Relaxed structures from a DFT study of these cases:
- RuO4 adsorbed on amorphous Al2O3 with 7.2 F per nm²
- the reaction F* + RuO4 → RuO4F* (bound by one of its O in the place of that F) on amorphous Al2O3 with 7.2 F per nm²

They can include metastable forms and reference structures, such as a clean host or a free molecule. Learned potentials proposed many of the starting structures, and made any amorphous part.

A slab (Al36F8H6O57Ru), relaxed in r2SCAN+rVV10 with the first 52 atoms held:
108
Lattice="10.3634 0 0 -0.0736 10.699 0 0 0 27.5" pbc="T T F"
H 0.559 4.656 6
H 9.607 0.713 6.198
H 5.632 10.403 6.731
O 0.467 5.129 6.828
O 9.748 10.666 6.761
H 9.216 6.821 7.071
O 5.081 10.394 7.52
H 5.85 3.325 7.611
H 1.074 0.032 7.696
O 8.667 6.339 7.703
O 9.895 2.857 7.856
O 7.309 9.059 7.923
O 7.394 1.112 8.008
O 5.21 2.731 8.013
O 2.407 3.369 8.13
Al 9.449 4.684 8.081
Al 1.776 5.05 8.104
O 2.843 6.349 8.106
Al 8.641 10.293 8.097
O 1.708 0.529 8.281
Al 1.059 2.227 8.485
Al 5.694 1.061 8.626
O 7.882 4.029 8.639
O 9.609 8.793 8.656
Al 8.473 2.212 8.85
Al 5.698 9.097 8.78
Al 8.071 7.672 8.858
O 3.776 9.044 9.201
Al 3.864 3.176 9.336
O 0.419 4.942 9.326
O 9.387 0.712 9.424
Al 3.141 7.388 9.432
O 4.031 1.361 9.509
O 6.329 7.542 9.528
Al 2.936 10.63 9.5
O 5.972 10.427 9.972
Al 6.879 4.149 10.114
O 0.801 2.328 10.245
O 5.134 4.168 10.174
Al 10.305 8.272 10.16
O 1.593 7.613 10.329
O 9.011 7.104 10.36
O 7.605 2.534 10.503
O 2.728 4.054 10.619
Al 0.226 0.58 10.739
O 4.096 6.629 10.674
Al 0.954 4.024 10.782
O 1.936 10.629 10.955
O 7.274 5.504 11.122
Al 5.875 6.843 11.183
O 9.971 9.604 11.252
Al 4.009 4.947 11.604
Al 8.877 5.943 11.708
Al 5.892 10.094 11.681
O 10.068 4.606 11.891
Al 8.133 1.841 12.044
Al 1.991 7.238 12.042
O 9.811 1.267 12.227
O 6.342 8.378 12.208
O 7.015 0.56 12.471
O 2.485 5.628 12.532
O 5.217 5.716 12.639
O 0.308 7.433 12.653
Al 2.601 10.428 12.685
O 4.46 10.548 12.659
Al 10.077 9.139 12.902
O 2.772 8.526 12.982
O 8.053 3.239 13.114
O 2.299 1.427 13.326
O 5.219 2.489 13.301
O 8.613 5.9 13.535
O 0.903 10.18 13.588
Al 9.553 4.277 13.717
Al 0.451 1.2 13.75
Al 5.747 0.69 13.939
F 0.425 3.003 13.933
Al 7.056 8.488 13.95
O 8.84 8.511 13.939
Al 3.617 2.326 14.051
Al 6.636 3.162 14.195
Al 2.265 5.22 14.27
Al 9.971 6.958 14.345
Al 5.14 5.948 14.373
O 0.554 5.43 14.475
O 3.219 3.873 14.589
Al 2.769 8.134 14.723
O 6.599 9.993 14.684
O 6.485 7.059 14.806
O 3.476 6.516 14.857
O 9.52 1.167 15.042
O 6.173 4.643 14.99
F 4.269 1.025 15.056
O 6.821 1.677 15.077
F 1.068 7.873 15.151
Al 7.668 5.636 15.326
O 8.72 4.087 15.408
Al 7.92 0.395 15.663
F 3.441 9.286 15.671
F 9.021 6.744 15.855
Al 9.409 2.62 16.148
F 8.257 9.863 16.726
F 0.5 2.944 16.862
F 8.291 1.758 17.131
O 7.123 5.815 17.22
O 6.027 8.344 17.496
Ru 6.931 7.175 18.272
O 8.415 7.804 18.701
O 6.124 6.671 19.65

A slab (Al36F8H6O57Ru), relaxed in r2SCAN+rVV10 with the first 52 atoms held:
108
Lattice="10.3634 0 0 -0.0736 10.699 0 0 0 27.5" pbc="T T F"
H 0.559 4.656 6
H 9.607 0.713 6.198
H 5.632 10.403 6.731
O 0.467 5.129 6.828
O 9.748 10.666 6.761
H 9.216 6.821 7.071
O 5.081 10.394 7.52
H 5.85 3.325 7.611
H 1.074 0.032 7.696
O 8.667 6.339 7.703
O 9.895 2.857 7.856
O 7.309 9.059 7.923
O 7.394 1.112 8.008
O 5.21 2.731 8.013
O 2.407 3.369 8.13
Al 9.449 4.684 8.081
Al 1.776 5.05 8.104
O 2.843 6.349 8.106
Al 8.641 10.293 8.097
O 1.708 0.529 8.281
Al 1.059 2.227 8.485
Al 5.694 1.061 8.626
O 7.882 4.029 8.639
O 9.609 8.793 8.656
Al 8.473 2.212 8.85
Al 5.698 9.097 8.78
Al 8.071 7.672 8.858
O 3.776 9.044 9.201
Al 3.864 3.176 9.336
O 0.419 4.942 9.326
O 9.387 0.712 9.424
Al 3.141 7.388 9.432
O 4.031 1.361 9.509
O 6.329 7.542 9.528
Al 2.936 10.63 9.5
O 5.972 10.427 9.972
Al 6.879 4.149 10.114
O 0.801 2.328 10.245
O 5.134 4.168 10.174
Al 10.305 8.272 10.16
O 1.593 7.613 10.329
O 9.011 7.104 10.36
O 7.605 2.534 10.503
O 2.728 4.054 10.619
Al 0.226 0.58 10.739
O 4.096 6.629 10.674
Al 0.954 4.024 10.782
O 1.936 10.629 10.955
O 7.274 5.504 11.122
Al 5.875 6.843 11.183
O 9.971 9.604 11.252
Al 4.009 4.947 11.604
Al 8.877 5.943 11.709
Al 5.892 10.094 11.681
O 10.068 4.606 11.891
Al 8.133 1.841 12.044
Al 1.991 7.238 12.042
O 9.812 1.267 12.227
O 6.342 8.379 12.208
O 7.015 0.56 12.471
O 2.485 5.627 12.532
O 5.217 5.716 12.639
O 0.308 7.433 12.653
Al 2.602 10.427 12.685
O 4.46 10.548 12.66
Al 10.078 9.139 12.902
O 2.772 8.526 12.983
O 8.053 3.24 13.114
O 2.3 1.427 13.327
O 5.219 2.489 13.302
O 8.613 5.901 13.535
O 0.903 10.18 13.588
Al 9.553 4.277 13.717
Al 0.451 1.201 13.75
Al 5.747 0.69 13.939
F 0.425 3.003 13.932
Al 7.056 8.49 13.949
O 8.84 8.512 13.939
Al 3.617 2.325 14.053
Al 6.636 3.163 14.195
Al 2.264 5.219 14.271
Al 9.971 6.958 14.345
Al 5.14 5.948 14.372
O 0.554 5.43 14.475
O 3.216 3.871 14.592
Al 2.768 8.134 14.723
O 6.6 9.994 14.685
O 6.485 7.06 14.803
O 3.476 6.516 14.857
O 9.522 1.169 15.043
O 6.173 4.643 14.99
F 4.27 1.024 15.057
O 6.823 1.678 15.077
F 1.067 7.874 15.15
Al 7.667 5.637 15.326
O 8.72 4.088 15.408
Al 7.922 0.397 15.663
F 3.44 9.283 15.673
F 9.02 6.745 15.856
Al 9.411 2.622 16.149
F 8.264 9.865 16.725
F 0.499 2.948 16.866
F 8.291 1.758 17.13
O 7.115 5.823 17.219
O 6.023 8.355 17.45
Ru 6.904 7.192 18.256
O 8.383 7.817 18.712
O 6.065 6.703 19.62

A slab (Al36F8H6O57Ru), relaxed in r2SCAN+rVV10 with the first 52 atoms held:
108
Lattice="10.3634 0 0 -0.0736 10.699 0 0 0 27.5" pbc="T T F"
H 0.559 4.656 6
H 9.607 0.713 6.198
H 5.632 10.403 6.731
O 0.467 5.129 6.828
O 9.748 10.666 6.761
H 9.216 6.821 7.071
O 5.081 10.394 7.52
H 5.85 3.325 7.611
H 1.074 0.032 7.696
O 8.667 6.339 7.703
O 9.895 2.857 7.856
O 7.309 9.059 7.923
O 7.394 1.112 8.008
O 5.21 2.731 8.013
O 2.407 3.369 8.13
Al 9.449 4.684 8.081
Al 1.776 5.05 8.104
O 2.843 6.349 8.106
Al 8.641 10.293 8.097
O 1.708 0.529 8.281
Al 1.059 2.227 8.485
Al 5.694 1.061 8.626
O 7.882 4.029 8.639
O 9.609 8.793 8.656
Al 8.473 2.212 8.85
Al 5.698 9.097 8.78
Al 8.071 7.672 8.858
O 3.776 9.044 9.201
Al 3.864 3.176 9.336
O 0.419 4.942 9.326
O 9.387 0.712 9.424
Al 3.141 7.388 9.432
O 4.031 1.361 9.509
O 6.329 7.542 9.528
Al 2.936 10.63 9.5
O 5.972 10.427 9.972
Al 6.879 4.149 10.114
O 0.801 2.328 10.245
O 5.134 4.168 10.174
Al 10.305 8.272 10.16
O 1.593 7.613 10.329
O 9.011 7.104 10.36
O 7.605 2.534 10.503
O 2.728 4.054 10.619
Al 0.226 0.58 10.739
O 4.096 6.629 10.674
Al 0.954 4.024 10.782
O 1.936 10.629 10.955
O 7.274 5.504 11.122
Al 5.875 6.843 11.183
O 9.971 9.604 11.252
Al 4.009 4.947 11.604
Al 8.886 5.926 11.71
Al 5.89 10.095 11.68
O 10.082 4.574 11.917
Al 8.111 1.866 12.048
Al 1.985 7.232 12.045
O 9.794 1.293 12.205
O 6.337 8.407 12.253
O 6.977 0.593 12.474
O 2.487 5.621 12.547
O 5.209 5.765 12.641
O 0.314 7.444 12.669
Al 2.604 10.431 12.67
O 4.454 10.571 12.656
Al 10.079 9.135 12.912
O 2.767 8.536 12.969
O 8.006 3.281 13.084
O 2.26 1.47 13.242
O 5.09 2.652 13.171
O 8.603 5.942 13.49
O 0.918 10.194 13.58
Al 0.468 1.207 13.663
Al 9.499 4.277 13.782
Al 5.707 0.729 13.903
Al 3.546 2.396 13.995
O 8.838 8.544 13.967
Al 7.059 8.563 14.024
Al 6.516 3.307 14.06
F 0.24 2.875 14.159
Al 2.226 5.24 14.294
Al 5.118 6.071 14.366
Al 9.899 6.945 14.354
O 0.514 5.428 14.494
O 3.039 3.831 14.698
Al 2.708 8.163 14.717
F 9.376 0.749 14.764
O 6.621 10.099 14.77
O 3.435 6.552 14.852
O 6.455 7.141 14.897
F 4.226 1.088 14.972
O 6.696 1.83 14.951
O 6.069 4.722 14.977
F 1.018 7.888 15.161
O 8.637 4.207 15.367
Al 7.548 5.678 15.497
F 3.367 9.365 15.611
Al 7.797 0.697 15.708
F 8.928 6.786 15.885
O 8.283 1.876 16.999
Al 8.603 3.592 17.007
O 8.26 10.151 16.982
F 7.423 4.998 17.241
O 0.289 1.067 17.785
F 9.82 3.956 18.058
Ru 9.257 0.279 18.275
O 9.713 9.575 19.041
O 8.432 1.122 19.464

A slab (Al36F8H6O57Ru), relaxed in r2SCAN+rVV10 with the first 52 atoms held:
108
Lattice="10.3634 0 0 -0.0736 10.699 0 0 0 27.5" pbc="T T F"
H 0.559 4.656 6
H 9.607 0.713 6.198
H 5.632 10.403 6.731
O 0.467 5.129 6.828
O 9.748 10.666 6.761
H 9.216 6.821 7.071
O 5.081 10.394 7.52
H 5.85 3.325 7.611
H 1.074 0.032 7.696
O 8.667 6.339 7.703
O 9.895 2.857 7.856
O 7.309 9.059 7.923
O 7.394 1.112 8.008
O 5.21 2.731 8.013
O 2.407 3.369 8.13
Al 9.449 4.684 8.081
Al 1.776 5.05 8.104
O 2.843 6.349 8.106
Al 8.641 10.293 8.097
O 1.708 0.529 8.281
Al 1.059 2.227 8.485
Al 5.694 1.061 8.626
O 7.882 4.029 8.639
O 9.609 8.793 8.656
Al 8.473 2.212 8.85
Al 5.698 9.097 8.78
Al 8.071 7.672 8.858
O 3.776 9.044 9.201
Al 3.864 3.176 9.336
O 0.419 4.942 9.326
O 9.387 0.712 9.424
Al 3.141 7.388 9.432
O 4.031 1.361 9.509
O 6.329 7.542 9.528
Al 2.936 10.63 9.5
O 5.972 10.427 9.972
Al 6.879 4.149 10.114
O 0.801 2.328 10.245
O 5.134 4.168 10.174
Al 10.305 8.272 10.16
O 1.593 7.613 10.329
O 9.011 7.104 10.36
O 7.605 2.534 10.503
O 2.728 4.054 10.619
Al 0.226 0.58 10.739
O 4.096 6.629 10.674
Al 0.954 4.024 10.782
O 1.936 10.629 10.955
O 7.274 5.504 11.122
Al 5.875 6.843 11.183
O 9.971 9.604 11.252
Al 4.009 4.947 11.604
Al 8.877 5.944 11.707
Al 5.895 10.091 11.682
O 10.067 4.608 11.889
Al 8.134 1.84 12.044
Al 1.989 7.236 12.04
O 9.812 1.266 12.227
O 6.346 8.376 12.211
O 7.017 0.559 12.471
O 2.482 5.626 12.528
O 5.214 5.717 12.641
O 0.306 7.432 12.651
Al 2.603 10.424 12.686
O 4.462 10.545 12.661
Al 10.075 9.138 12.902
O 2.77 8.524 12.979
O 8.055 3.238 13.115
O 2.302 1.423 13.329
O 5.222 2.481 13.3
O 8.613 5.901 13.535
O 0.902 10.177 13.587
Al 0.454 1.197 13.749
Al 9.558 4.277 13.711
Al 5.748 0.686 13.942
F 0.429 3.002 13.921
O 8.842 8.507 13.945
Al 7.056 8.483 13.958
Al 3.619 2.323 14.052
Al 6.636 3.155 14.193
Al 2.267 5.22 14.267
Al 9.975 6.958 14.343
Al 5.136 5.947 14.376
O 0.557 5.431 14.472
O 3.225 3.874 14.58
Al 2.765 8.136 14.721
O 6.606 9.992 14.683
O 6.486 7.051 14.808
O 3.471 6.518 14.855
O 9.521 1.166 15.039
O 6.172 4.637 14.981
F 4.274 1.028 15.061
O 6.825 1.676 15.084
F 1.063 7.872 15.153
Al 7.661 5.637 15.299
O 8.736 4.092 15.401
Al 7.923 0.393 15.657
F 3.422 9.307 15.652
F 9.027 6.736 15.862
Al 9.439 2.625 16.133
F 0.561 2.935 16.794
F 8.258 9.905 16.755
F 8.318 1.832 17.151
O 7.193 5.671 17.226
O 9.646 5.082 18.368
Ru 8.243 5.972 18.565
O 8.616 7.594 18.679
O 7.465 5.489 19.964

A slab (Al36F8H6O57Ru), relaxed in r2SCAN+rVV10 with the first 52 atoms held:
108
Lattice="10.3634 0 0 -0.0736 10.699 0 0 0 27.5" pbc="T T F"
H 0.559 4.656 6
H 9.607 0.713 6.198
H 5.632 10.403 6.731
O 0.467 5.129 6.828
O 9.748 10.666 6.761
H 9.216 6.821 7.071
O 5.081 10.394 7.52
H 5.85 3.325 7.611
H 1.074 0.032 7.696
O 8.667 6.339 7.703
O 9.895 2.857 7.856
O 7.309 9.059 7.923
O 7.394 1.112 8.008
O 5.21 2.731 8.013
O 2.407 3.369 8.13
Al 9.449 4.684 8.081
Al 1.776 5.05 8.104
O 2.843 6.349 8.106
Al 8.641 10.293 8.097
O 1.708 0.529 8.281
Al 1.059 2.227 8.485
Al 5.694 1.061 8.626
O 7.882 4.029 8.639
O 9.609 8.793 8.656
Al 8.473 2.212 8.85
Al 5.698 9.097 8.78
Al 8.071 7.672 8.858
O 3.776 9.044 9.201
Al 3.864 3.176 9.336
O 0.419 4.942 9.326
O 9.387 0.712 9.424
Al 3.141 7.388 9.432
O 4.031 1.361 9.509
O 6.329 7.542 9.528
Al 2.936 10.63 9.5
O 5.972 10.427 9.972
Al 6.879 4.149 10.114
O 0.801 2.328 10.245
O 5.134 4.168 10.174
Al 10.305 8.272 10.16
O 1.593 7.613 10.329
O 9.011 7.104 10.36
O 7.605 2.534 10.503
O 2.728 4.054 10.619
Al 0.226 0.58 10.739
O 4.096 6.629 10.674
Al 0.954 4.024 10.782
O 1.936 10.629 10.955
O 7.274 5.504 11.122
Al 5.875 6.843 11.183
O 9.971 9.604 11.252
Al 4.009 4.947 11.604
Al 8.874 5.949 11.703
Al 5.902 10.091 11.686
O 10.064 4.617 11.873
Al 8.139 1.837 12.036
Al 1.985 7.243 12.042
O 9.812 1.252 12.238
O 6.35 8.367 12.209
O 7.028 0.554 12.478
O 2.482 5.633 12.522
O 5.219 5.711 12.641
O 0.306 7.446 12.658
Al 2.606 10.427 12.693
O 4.472 10.544 12.67
Al 10.081 9.145 12.906
O 2.767 8.531 12.979
O 8.059 3.235 13.096
O 5.259 2.459 13.334
O 2.323 1.422 13.351
O 8.619 5.924 13.516
O 0.899 10.191 13.599
Al 9.562 4.289 13.685
Al 0.463 1.214 13.767
F 0.44 3.012 13.844
Al 5.75 0.686 13.949
Al 7.06 8.435 13.945
O 8.847 8.537 13.969
Al 3.643 2.325 14.069
Al 6.682 3.144 14.216
Al 2.272 5.224 14.261
Al 5.14 5.919 14.379
Al 9.973 6.957 14.354
O 3.281 3.903 14.54
O 0.565 5.435 14.461
Al 2.77 8.135 14.722
O 6.626 9.962 14.655
O 6.489 7.027 14.83
O 3.479 6.519 14.854
O 6.183 4.619 15.001
F 4.297 1.031 15.086
O 9.525 1.197 15.093
O 6.865 1.661 15.119
F 1.069 7.876 15.155
O 8.76 4.096 15.341
Al 7.683 5.619 15.356
Al 7.945 0.328 15.525
F 3.441 9.316 15.631
F 9.012 6.737 15.86
Al 9.507 2.701 16.168
F 0.741 2.975 16.545
F 8.181 10.204 16.919
O 7.318 5.418 17.282
F 8.483 2.411 17.459
O 5.791 3.091 17.603
Ru 6.482 4.389 18.391
O 5.245 5.292 19.07
O 7.489 3.888 19.624

A slab (Al36F8H6O57Ru), relaxed in r2SCAN+rVV10 with the first 52 atoms held:
108
Lattice="10.3634 0 0 -0.0736 10.699 0 0 0 27.5" pbc="T T F"
H 0.559 4.656 6
H 9.607 0.713 6.198
H 5.632 10.403 6.731
O 0.467 5.129 6.828
O 9.748 10.666 6.761
H 9.216 6.821 7.071
O 5.081 10.394 7.52
H 5.85 3.325 7.611
H 1.074 0.032 7.696
O 8.667 6.339 7.703
O 9.895 2.857 7.856
O 7.309 9.059 7.923
O 7.394 1.112 8.008
O 5.21 2.731 8.013
O 2.407 3.369 8.13
Al 9.449 4.684 8.081
Al 1.776 5.05 8.104
O 2.843 6.349 8.106
Al 8.641 10.293 8.097
O 1.708 0.529 8.281
Al 1.059 2.227 8.485
Al 5.694 1.061 8.626
O 7.882 4.029 8.639
O 9.609 8.793 8.656
Al 8.473 2.212 8.85
Al 5.698 9.097 8.78
Al 8.071 7.672 8.858
O 3.776 9.044 9.201
Al 3.864 3.176 9.336
O 0.419 4.942 9.326
O 9.387 0.712 9.424
Al 3.141 7.388 9.432
O 4.031 1.361 9.509
O 6.329 7.542 9.528
Al 2.936 10.63 9.5
O 5.972 10.427 9.972
Al 6.879 4.149 10.114
O 0.801 2.328 10.245
O 5.134 4.168 10.174
Al 10.305 8.272 10.16
O 1.593 7.613 10.329
O 9.011 7.104 10.36
O 7.605 2.534 10.503
O 2.728 4.054 10.619
Al 0.226 0.58 10.739
O 4.096 6.629 10.674
Al 0.954 4.024 10.782
O 1.936 10.629 10.955
O 7.274 5.504 11.122
Al 5.875 6.843 11.183
O 9.971 9.604 11.252
Al 4.009 4.947 11.604
Al 8.883 5.937 11.685
Al 5.9 10.082 11.677
O 10.062 4.594 11.876
Al 8.138 1.83 12.036
Al 1.984 7.227 12.047
O 9.822 1.273 12.232
O 6.347 8.372 12.209
O 7.043 0.53 12.465
O 2.485 5.634 12.562
O 5.232 5.705 12.631
O 0.295 7.431 12.648
O 4.469 10.546 12.65
Al 2.607 10.421 12.682
Al 10.073 9.134 12.902
O 2.76 8.533 12.97
O 8.069 3.233 13.1
O 2.314 1.423 13.329
O 5.275 2.466 13.27
O 8.605 5.891 13.498
O 0.897 10.177 13.591
Al 9.582 4.255 13.684
Al 0.461 1.195 13.756
Al 5.774 0.679 13.928
O 8.839 8.493 13.948
Al 3.661 2.323 13.997
F 0.464 3 13.951
Al 7.051 8.481 13.958
Al 6.662 3.148 14.194
O 3.347 3.927 14.444
Al 2.265 5.241 14.358
O 0.523 5.423 14.415
Al 5.118 5.921 14.365
Al 9.965 6.96 14.353
Al 2.762 8.161 14.714
O 6.597 9.982 14.691
O 3.502 6.565 14.846
O 6.484 7.029 14.778
F 4.305 1.039 15.027
O 6.189 4.634 15.008
O 9.536 1.183 15.055
O 6.854 1.664 15.066
Al 7.685 5.637 15.113
F 1.063 7.843 15.151
O 8.705 4.08 15.368
F 3.364 9.371 15.633
Al 7.933 0.369 15.672
F 8.94 6.672 15.853
Al 9.347 2.62 16.15
O 2.045 5.073 16.525
F 8.33 9.833 16.683
O 2.99 2.459 16.972
F 0.375 2.989 16.987
F 8.253 1.735 17.133
Ru 2.824 4.003 17.606
O 4.371 4.611 17.864
O 2.032 3.971 19.079

A slab (Al36F8H6O57Ru), relaxed in r2SCAN+rVV10 with the first 52 atoms held:
108
Lattice="10.3634 0 0 -0.0736 10.699 0 0 0 27.5" pbc="T T F"
H 0.559 4.656 6
H 9.607 0.713 6.198
H 5.632 10.403 6.731
O 0.467 5.129 6.828
O 9.748 10.666 6.761
H 9.216 6.821 7.071
O 5.081 10.394 7.52
H 5.85 3.325 7.611
H 1.074 0.032 7.696
O 8.667 6.339 7.703
O 9.895 2.857 7.856
O 7.309 9.059 7.923
O 7.394 1.112 8.008
O 5.21 2.731 8.013
O 2.407 3.369 8.13
Al 9.449 4.684 8.081
Al 1.776 5.05 8.104
O 2.843 6.349 8.106
Al 8.641 10.293 8.097
O 1.708 0.529 8.281
Al 1.059 2.227 8.485
Al 5.694 1.061 8.626
O 7.882 4.029 8.639
O 9.609 8.793 8.656
Al 8.473 2.212 8.85
Al 5.698 9.097 8.78
Al 8.071 7.672 8.858
O 3.776 9.044 9.201
Al 3.864 3.176 9.336
O 0.419 4.942 9.326
O 9.387 0.712 9.424
Al 3.141 7.388 9.432
O 4.031 1.361 9.509
O 6.329 7.542 9.528
Al 2.936 10.63 9.5
O 5.972 10.427 9.972
Al 6.879 4.149 10.114
O 0.801 2.328 10.245
O 5.134 4.168 10.174
Al 10.305 8.272 10.16
O 1.593 7.613 10.329
O 9.011 7.104 10.36
O 7.605 2.534 10.503
O 2.728 4.054 10.619
Al 0.226 0.58 10.739
O 4.096 6.629 10.674
Al 0.954 4.024 10.782
O 1.936 10.629 10.955
O 7.274 5.504 11.122
Al 5.875 6.843 11.183
O 9.971 9.604 11.252
Al 4.009 4.947 11.604
Al 8.877 5.945 11.676
Al 5.913 10.109 11.675
O 10.06 4.619 11.881
Al 1.993 7.262 12.05
Al 8.171 1.851 12.061
O 6.365 8.382 12.186
O 9.835 1.243 12.288
O 7.003 0.602 12.477
O 2.475 5.637 12.528
Al 2.621 10.47 12.646
O 4.477 10.536 12.634
O 5.212 5.71 12.653
O 0.319 7.483 12.684
Al 10.104 9.21 12.921
O 2.788 8.542 12.986
O 2.348 1.5 13.076
O 8.014 3.264 13.126
O 5.143 2.5 13.367
O 8.614 5.946 13.491
O 0.962 10.203 13.632
Al 9.561 4.293 13.683
Al 5.684 0.719 13.906
Al 0.595 1.24 13.921
F 0.406 3.044 13.901
Al 7.053 8.49 13.906
O 8.846 8.571 13.964
Al 3.493 2.304 14.119
Al 6.572 3.166 14.198
Al 2.249 5.243 14.263
Al 5.095 5.96 14.387
Al 9.978 7.009 14.362
O 0.537 5.466 14.478
O 3.19 3.897 14.638
O 6.564 9.988 14.625
Al 2.742 8.178 14.731
O 6.47 7.069 14.763
O 3.444 6.545 14.856
F 4.225 0.95 15.02
O 6.175 4.675 15.022
O 9.41 1.22 15.098
O 6.79 1.693 15.114
Al 7.673 5.683 15.097
F 1.04 7.9 15.192
F 1.668 1.507 15.408
O 8.719 4.17 15.366
Al 7.852 0.329 15.525
F 3.413 9.272 15.743
F 8.914 6.738 15.844
Al 9.183 2.671 16.137
F 8.141 10.111 16.853
O 0.415 2.999 16.992
O 3.159 2.233 17.341
F 8.231 2.21 17.415
O 1.21 0.25 17.558
Ru 1.567 1.872 17.704
O 1.424 2.199 19.339

A slab (Al36F8H6O57Ru), relaxed in r2SCAN+rVV10 with the first 52 atoms held:
108
Lattice="10.3634 0 0 -0.0736 10.699 0 0 0 27.5" pbc="T T F"
H 0.559 4.656 6
H 9.607 0.713 6.198
H 5.632 10.403 6.731
O 0.467 5.129 6.828
O 9.748 10.666 6.761
H 9.216 6.821 7.071
O 5.081 10.394 7.52
H 5.85 3.325 7.611
H 1.074 0.032 7.696
O 8.667 6.339 7.703
O 9.895 2.857 7.856
O 7.309 9.059 7.923
O 7.394 1.112 8.008
O 5.21 2.731 8.013
O 2.407 3.369 8.13
Al 9.449 4.684 8.081
Al 1.776 5.05 8.104
O 2.843 6.349 8.106
Al 8.641 10.293 8.097
O 1.708 0.529 8.281
Al 1.059 2.227 8.485
Al 5.694 1.061 8.626
O 7.882 4.029 8.639
O 9.609 8.793 8.656
Al 8.473 2.212 8.85
Al 5.698 9.097 8.78
Al 8.071 7.672 8.858
O 3.776 9.044 9.201
Al 3.864 3.176 9.336
O 0.419 4.942 9.326
O 9.387 0.712 9.424
Al 3.141 7.388 9.432
O 4.031 1.361 9.509
O 6.329 7.542 9.528
Al 2.936 10.63 9.5
O 5.972 10.427 9.972
Al 6.879 4.149 10.114
O 0.801 2.328 10.245
O 5.134 4.168 10.174
Al 10.305 8.272 10.16
O 1.593 7.613 10.329
O 9.011 7.104 10.36
O 7.605 2.534 10.503
O 2.728 4.054 10.619
Al 0.226 0.58 10.739
O 4.096 6.629 10.674
Al 0.954 4.024 10.782
O 1.936 10.629 10.955
O 7.274 5.504 11.122
Al 5.875 6.843 11.183
O 9.971 9.604 11.252
Al 4.009 4.947 11.604
Al 8.877 5.943 11.709
Al 5.892 10.094 11.681
O 10.068 4.606 11.891
Al 8.133 1.841 12.044
Al 1.99 7.237 12.041
O 9.812 1.268 12.227
O 6.342 8.378 12.208
O 7.016 0.559 12.471
O 2.485 5.627 12.532
O 5.217 5.716 12.639
O 0.307 7.433 12.653
Al 2.602 10.427 12.685
O 4.46 10.549 12.66
Al 10.077 9.139 12.902
O 2.772 8.526 12.981
O 8.054 3.239 13.114
O 2.3 1.427 13.327
O 5.22 2.489 13.301
O 8.613 5.9 13.535
O 0.903 10.18 13.588
Al 9.554 4.277 13.717
Al 0.451 1.2 13.751
Al 5.748 0.69 13.939
F 0.426 3.003 13.932
Al 7.056 8.489 13.95
O 8.839 8.511 13.939
Al 3.618 2.325 14.051
Al 6.636 3.162 14.194
Al 2.266 5.22 14.271
Al 9.972 6.958 14.345
Al 5.141 5.948 14.372
O 0.555 5.43 14.475
O 3.22 3.872 14.589
Al 2.768 8.135 14.722
O 6.601 9.993 14.686
O 6.486 7.059 14.805
O 3.476 6.516 14.858
O 9.522 1.17 15.043
O 6.174 4.643 14.989
F 4.271 1.026 15.058
O 6.824 1.678 15.076
F 1.067 7.874 15.151
Al 7.669 5.636 15.324
O 8.721 4.087 15.408
Al 7.923 0.397 15.663
F 3.438 9.291 15.665
F 9.021 6.745 15.855
Al 9.41 2.621 16.149
F 8.265 9.865 16.724
F 0.498 2.947 16.869
F 8.29 1.758 17.131
O 7.123 5.814 17.221
O 6.04 8.348 17.477
Ru 6.935 7.181 18.265
O 8.423 7.803 18.692
O 6.123 6.692 19.645
